Relaxed crystal structures

Li2TiVO4 (P2/m), relaxed in r2SCAN+U:
{"group": "P2/m", "cell": {"a": 5.055, "b": 2.95, "c": 5.135, "beta": 108.33}, "sites": [["Li", "1a", 0, 0, 0], ["Li", "1e", 0.5, 0.5, 0], ["Ti", "1f", 0, 0.5, 0.5], ["V", "1g", 0.5, 0, 0.5], ["O", "2m", 0.2287, 0, 0.7301], ["O", "2n", 0.2416, 0.5, 0.2637]]}

LiVO2 (Cmcm), relaxed in r2SCAN+U:
{"group": "Cmcm", "cell": {"a": 2.899, "b": 5.068, "c": 9.991}, "sites": [["Li", "4c", 0, 0.3278, 0.25], ["V", "4a", 0, 0, 0], ["O", "8f", 0, 0.3406, 0.6124]]}

Li3VO4 (P-43m), relaxed in r2SCAN+U:
{"group": "P-43m", "cell": {"a": 4.373}, "sites": [["V", "1a", 0, 0, 0], ["Li", "3c", 0, 0.5, 0.5], ["O", "4e", 0.2267, 0.2267, 0.2267]]}

Li4V2O7 (P1), relaxed in r2SCAN+U:
{"group": "P1", "cell": {"a": 6.998, "b": 5.346, "c": 4.528, "alpha": 64.58, "beta": 90.44, "gamma": 98.83}, "sites": [["V", "1a", 0.203, 0.136, 0.183], ["V", "1a", 0.64, 0.4294, 0.0296], ["Li", "1a", 0.4865, -0.0029, 0.7355], ["Li", "1a", 0.7777, 0.8567, 0.3153], ["Li", "1a", 0.9309, 0.2837, 0.6055], ["Li", "1a", 0.061, 0.7072, 0.8912], ["O", "1a", 0.0173, -0.0012, 0.0194], ["O", "1a", 0.1294, 0.3904, 0.25], ["O", "1a", 0.2556, 0.8949, 0.543], ["O", "1a", 0.426, 0.2657, 0.9155], ["O", "1a", 0.5952, 0.7032, 0.0868], ["O", "1a", 0.7034, 0.1772, 0.3835], ["O", "1a", 0.8235, 0.5464, 0.7333]]}

LiVO3 (C2/m), no spin, relaxed in r2SCAN+U:
{"group": "C2/m", "cell": {"a": 9.442, "b": 3.553, "c": 6.913, "beta": 85.92}, "sites": [["Li", "4i", 0.1925, 0, 0.1336], ["V", "4i", 0.1384, 0, 0.6335], ["O", "4i", -0.0345, 0, 0.6857], ["O", "4i", 0.2093, 0, 0.8492], ["O", "4i", 0.3241, 0, 0.436]]}

LiV2O4 (C2/m), relaxed in r2SCAN+U:
{"group": "C2/m", "cell": {"a": 12.245, "b": 3.872, "c": 6.446, "beta": 105.63}, "sites": [["Li", "4i", 0.6643, 0, 0.0066], ["V", "4i", 0.7948, 0, 0.6976], ["V", "4i", 0.9039, 0, 0.3144], ["O", "4i", 0.8489, 0, 0.9793], ["O", "4i", 0.736, 0, 0.3447], ["O", "4i", 0.9403, 0, 0.6353], ["O", "4i", 0.6351, 0, 0.7047]]}

LiTiVO4 (C2/m), relaxed in r2SCAN+U:
{"group": "C2/m", "cell": {"a": 12.292, "b": 3.85, "c": 6.701, "beta": 105.76}, "sites": [["Li", "4i", 0.6683, 0, -0.0056], ["Ti", "4i", 0.8021, 0, 0.7049], ["V", "4i", 0.9005, 0, 0.318], ["O", "4i", 0.8479, 0, 0.9834], ["O", "4i", 0.7313, 0, 0.3385], ["O", "4i", 0.9387, 0, 0.6319], ["O", "4i", 0.6373, 0, 0.7046]]}
